Relaxed structures from a DFT study of CH3CHCH2 adsorbed on Al/Co-terminated CoAl(110)

They can include metastable forms and reference structures, such as a clean host or a free molecule. Learned potentials proposed many of the starting structures, and made any amorphous part.

A slab (Al32C3Co32H6), relaxed in rev-vdW-DF2 with the first 32 atoms held:
73
Lattice="9.8332 0 0 -3.2777 9.2708 0 0 0 22.5" pbc="T T F"
Al 0 0 6
Co 2.458 0 6
Al 4.917 0 6
Co 7.375 0 6
Co -0.819 2.318 6
Al 1.639 2.318 6
Co 4.097 2.318 6
Al 6.555 2.318 6
Al -1.639 4.635 6
Co 0.819 4.635 6
Al 3.278 4.635 6
Co 5.736 4.635 6
Co -2.458 6.953 6
Al 0 6.953 6
Co 2.458 6.953 6
Al 4.917 6.953 6
Co 0.819 1.159 8.007
Al 3.278 1.159 8.007
Co 5.736 1.159 8.007
Al 8.194 1.159 8.007
Al 0 3.477 8.007
Co 2.458 3.477 8.007
Al 4.917 3.477 8.007
Co 7.375 3.477 8.007
Co -0.819 5.794 8.007
Al 1.639 5.794 8.007
Co 4.097 5.794 8.007
Al 6.555 5.794 8.007
Al -1.639 8.112 8.007
Co 0.819 8.112 8.007
Al 3.278 8.112 8.007
Co 5.736 8.112 8.007
Co 2.449 0 9.995
Al 4.901 0.011 10.012
Co -0.815 2.307 9.995
Al 1.638 2.318 10.013
Co 4.09 2.328 9.993
Al 6.555 2.322 9.998
Al -1.623 4.624 10.017
Co 0.83 4.634 9.996
Al 3.282 4.641 10.049
Co 5.73 4.645 10.006
Co 2.467 6.944 9.999
Al 0 6.952 10.001
Al 4.915 6.958 10.022
Co 7.357 6.958 10.007
Co 4.107 9.268 10
Al 6.55 9.26 10.062
Co 5.744 1.202 11.922
Co 7.359 3.438 11.933
Co -0.784 5.816 11.928
Co 0.788 8.096 11.932
Co 0.841 1.187 11.955
Co 2.439 3.451 11.952
Co 4.129 5.881 12.044
Al 3.185 8.184 12.025
Al 3.297 1.149 12.142
Al 8.202 1.139 12.117
Al -0.023 3.49 12.142
Al 4.905 3.489 12.113
Al 6.649 5.739 12.056
Al 1.653 5.792 12.132
Co 5.684 8.029 12.13
Al -1.646 8.117 12.105
C 5.29 6.691 13.663
H 4.282 6.1 13.767
C 5.199 8.075 14.108
H 6.068 6.107 14.2
H 4.176 8.42 14.33
H -2.629 8.206 14.939
H 9.542 0.436 15.068
C 6.195 8.61 15.113
H 5.885 8.334 16.137

A slab (Al32C3Co32H6), relaxed in rev-vdW-DF2 with the first 32 atoms held:
73
Lattice="9.8332 0 0 -3.2777 9.2708 0 0 0 22.5" pbc="T T F"
Al 0 0 6
Co 2.458 0 6
Al 4.917 0 6
Co 7.375 0 6
Co -0.819 2.318 6
Al 1.639 2.318 6
Co 4.097 2.318 6
Al 6.555 2.318 6
Al -1.639 4.635 6
Co 0.819 4.635 6
Al 3.278 4.635 6
Co 5.736 4.635 6
Co -2.458 6.953 6
Al 0 6.953 6
Co 2.458 6.953 6
Al 4.917 6.953 6
Co 0.819 1.159 8.007
Al 3.278 1.159 8.007
Co 5.736 1.159 8.007
Al 8.194 1.159 8.007
Al 0 3.477 8.007
Co 2.458 3.477 8.007
Al 4.917 3.477 8.007
Co 7.375 3.477 8.007
Co -0.819 5.794 8.007
Al 1.639 5.794 8.007
Co 4.097 5.794 8.007
Al 6.555 5.794 8.007
Al -1.639 8.112 8.007
Co 0.819 8.112 8.007
Al 3.278 8.112 8.007
Co 5.736 8.112 8.007
Co 2.452 0.008 10.005
Co -0.81 2.308 10
Al 1.637 2.321 10.025
Co 4.08 2.327 10.012
Al 6.556 2.318 10
Co 0.83 4.633 10
Co 5.727 4.635 9.998
Al 8.179 4.646 10.011
Co 2.465 6.942 9.994
Al -0.001 6.956 9.993
Al 4.916 6.952 10.011
Co 7.367 6.963 9.99
Al 1.654 9.26 10.017
Co 4.108 9.269 9.996
Al 0.004 0.004 10.051
Al 3.274 4.625 10.065
Co 5.777 1.184 11.926
Co 7.354 3.453 11.932
Co -0.805 5.839 11.915
Co 0.802 8.067 11.927
Al 3.369 1.106 12.05
Co 0.871 1.224 12.049
Al -0.082 3.547 12.02
Co 4.127 5.825 11.958
Co 5.715 8.08 11.954
Al 8.219 1.151 12.132
Co 2.404 3.369 12.123
Al 4.914 3.486 12.119
Al 1.656 5.77 12.109
Al 6.583 5.779 12.142
Al -1.656 8.116 12.112
Al 3.253 8.125 12.141
H 0.997 1.494 13.772
C 1.998 2.103 13.77
C 1.726 3.514 14.009
H 0.684 3.794 14.243
H 3.302 0.433 14.479
H 2.417 4.052 14.669
C 2.951 1.436 14.775
H 3.839 2.065 14.943
H 2.419 1.324 15.735

A slab (Al32C3Co32H6), relaxed in rev-vdW-DF2 with the first 32 atoms held:
73
Lattice="9.8332 0 0 -3.2777 9.2708 0 0 0 22.5" pbc="T T F"
Al 0 0 6
Co 2.458 0 6
Al 4.917 0 6
Co 7.375 0 6
Co -0.819 2.318 6
Al 1.639 2.318 6
Co 4.097 2.318 6
Al 6.555 2.318 6
Al -1.639 4.635 6
Co 0.819 4.635 6
Al 3.278 4.635 6
Co 5.736 4.635 6
Co -2.458 6.953 6
Al 0 6.953 6
Co 2.458 6.953 6
Al 4.917 6.953 6
Co 0.819 1.159 8.007
Al 3.278 1.159 8.007
Co 5.736 1.159 8.007
Al 8.194 1.159 8.007
Al 0 3.477 8.007
Co 2.458 3.477 8.007
Al 4.917 3.477 8.007
Co 7.375 3.477 8.007
Co -0.819 5.794 8.007
Al 1.639 5.794 8.007
Co 4.097 5.794 8.007
Al 6.555 5.794 8.007
Al -1.639 8.112 8.007
Co 0.819 8.112 8.007
Al 3.278 8.112 8.007
Co 5.736 8.112 8.007
Co 2.448 0.002 10.006
Al 9.83 0.002 10.025
Co -0.808 2.313 10.001
Co 4.085 2.32 9.992
Al 6.541 2.328 10.011
Al -1.638 4.637 9.998
Co 0.824 4.626 9.996
Al 3.277 4.636 10.013
Co 5.731 4.644 9.993
Al 0.016 6.942 10.015
Co 2.47 6.951 9.994
Co 7.362 6.969 10.007
Al 1.635 9.269 9.995
Co 4.106 9.261 10.002
Al 1.634 2.311 10.052
Al 4.923 6.961 10.065
Co 5.697 1.136 11.917
Co 7.381 3.513 11.928
Co -0.833 5.754 11.925
Co 0.849 8.141 11.929
Co 0.741 1.104 12.048
Al 8.1 1.222 12.028
Co 2.476 3.505 11.954
Co 4.077 5.762 11.958
Al -1.559 8.044 12.047
Al 3.261 1.169 12.112
Al 0.009 3.469 12.133
Al 4.933 3.46 12.14
Al 1.616 5.813 12.144
Al 6.545 5.796 12.099
Al 3.292 8.104 12.117
Co 5.777 8.194 12.143
C -2.863 8.938 13.671
H 0.585 0.795 13.842
H -2 8.395 14.121
C 5.679 8.451 14.156
H 8.024 1.128 14.553
H 5.726 7.454 14.613
C 8.037 0.091 14.935
H 3.717 9.006 14.935
H 8.375 0.139 15.987

A slab (Al32C3Co32H6), relaxed in rev-vdW-DF2 with the first 32 atoms held:
73
Lattice="9.8332 0 0 -3.2777 9.2708 0 0 0 22.5" pbc="T T F"
Al 0 0 6
Co 2.458 0 6
Al 4.917 0 6
Co 7.375 0 6
Co -0.819 2.318 6
Al 1.639 2.318 6
Co 4.097 2.318 6
Al 6.555 2.318 6
Al -1.639 4.635 6
Co 0.819 4.635 6
Al 3.278 4.635 6
Co 5.736 4.635 6
Co -2.458 6.953 6
Al 0 6.953 6
Co 2.458 6.953 6
Al 4.917 6.953 6
Co 0.819 1.159 8.007
Al 3.278 1.159 8.007
Co 5.736 1.159 8.007
Al 8.194 1.159 8.007
Al 0 3.477 8.007
Co 2.458 3.477 8.007
Al 4.917 3.477 8.007
Co 7.375 3.477 8.007
Co -0.819 5.794 8.007
Al 1.639 5.794 8.007
Co 4.097 5.794 8.007
Al 6.555 5.794 8.007
Al -1.639 8.112 8.007
Co 0.819 8.112 8.007
Al 3.278 8.112 8.007
Co 5.736 8.112 8.007
Co 2.454 0.001 9.992
Co 7.375 0 9.991
Co -0.816 2.315 9.991
Co 4.08 2.331 10.018
Al 6.56 2.317 10.01
Co 0.839 4.623 10.018
Co 5.732 4.637 9.993
Al 8.19 4.636 10.011
Co -2.459 6.953 9.994
Al -0.002 6.957 10.013
Co 2.459 6.952 9.993
Al 4.923 6.963 10.005
Al 1.639 9.266 10.01
Al 6.552 9.265 10.011
Al 1.644 2.323 10.058
Al 3.275 4.632 10.051
Co 0.789 1.119 11.938
Co 5.734 1.156 11.917
Co 7.371 3.477 11.938
Co -0.823 5.795 11.922
Co 4.128 5.85 11.915
Co 0.817 8.115 11.943
Co 5.735 8.114 11.946
Al 3.273 1.144 12.081
Al 8.177 1.156 12.142
Al -0.015 3.474 12.076
Al 4.932 3.47 12.085
Al 1.625 5.817 12.091
Al 6.566 5.797 12.148
Al 3.274 8.127 12.148
Co 2.474 3.51 12.159
Al -1.639 8.098 12.151
C 3.276 3.217 14.039
C 2.071 3.983 14.154
H 4.218 3.723 14.31
H 3.256 2.197 14.447
H 2.232 5.05 14.38
H 0.775 2.334 14.736
H -0.05 3.919 14.714
C 0.905 3.41 14.933
H 1.093 3.542 16.014

A slab (Al32C3Co32H6), relaxed in rev-vdW-DF2 with the first 32 atoms held:
73
Lattice="9.8332 0 0 -3.2777 9.2708 0 0 0 22.5" pbc="T T F"
Al 0 0 6
Co 2.458 0 6
Al 4.917 0 6
Co 7.375 0 6
Co -0.819 2.318 6
Al 1.639 2.318 6
Co 4.097 2.318 6
Al 6.555 2.318 6
Al -1.639 4.635 6
Co 0.819 4.635 6
Al 3.278 4.635 6
Co 5.736 4.635 6
Co -2.458 6.953 6
Al 0 6.953 6
Co 2.458 6.953 6
Al 4.917 6.953 6
Co 0.819 1.159 8.007
Al 3.278 1.159 8.007
Co 5.736 1.159 8.007
Al 8.194 1.159 8.007
Al 0 3.477 8.007
Co 2.458 3.477 8.007
Al 4.917 3.477 8.007
Co 7.375 3.477 8.007
Co -0.819 5.794 8.007
Al 1.639 5.794 8.007
Co 4.097 5.794 8.007
Al 6.555 5.794 8.007
Al -1.639 8.112 8.007
Co 0.819 8.112 8.007
Al 3.278 8.112 8.007
Co 5.736 8.112 8.007
Al 4.912 0 10.023
Co 7.364 0.002 10.006
Al 9.829 -0.001 9.998
Al 1.623 2.329 10.012
Co 4.109 2.312 10
Al 6.551 2.312 10.049
Co 9.002 2.321 9.993
Al -1.639 4.636 10.013
Co 0.816 4.644 9.994
Al 3.278 4.636 10.001
Co 5.741 4.626 9.996
Al 4.933 6.942 10.017
Co -2.446 6.952 9.995
Co 2.448 6.968 10.007
Co -0.814 9.263 10.001
Al 0.008 6.962 10.062
Co 0.781 1.137 11.922
Co 2.463 3.511 11.932
Co 4.089 5.753 11.929
Co 5.767 8.139 11.933
Co 5.665 1.1 12.044
Al 3.179 1.223 12.025
Co 7.392 3.503 11.953
Co -0.839 5.765 11.955
Al 8.179 1.166 12.113
Al 0.016 3.462 12.142
Al 4.924 3.464 12.132
Al 1.631 5.799 12.105
Al 6.535 5.811 12.142
Al 3.36 8.042 12.056
Al -1.618 8.111 12.118
Co 0.88 8.188 12.131
C 2.01 9.006 13.663
H 5.511 0.881 13.769
C 0.676 8.629 14.11
H 2.82 8.465 14.197
H 3.286 0.206 14.333
H 1.226 6.695 14.939
H -0.504 7.076 15.066
C 0.506 7.51 15.113
H 0.661 7.893 16.138
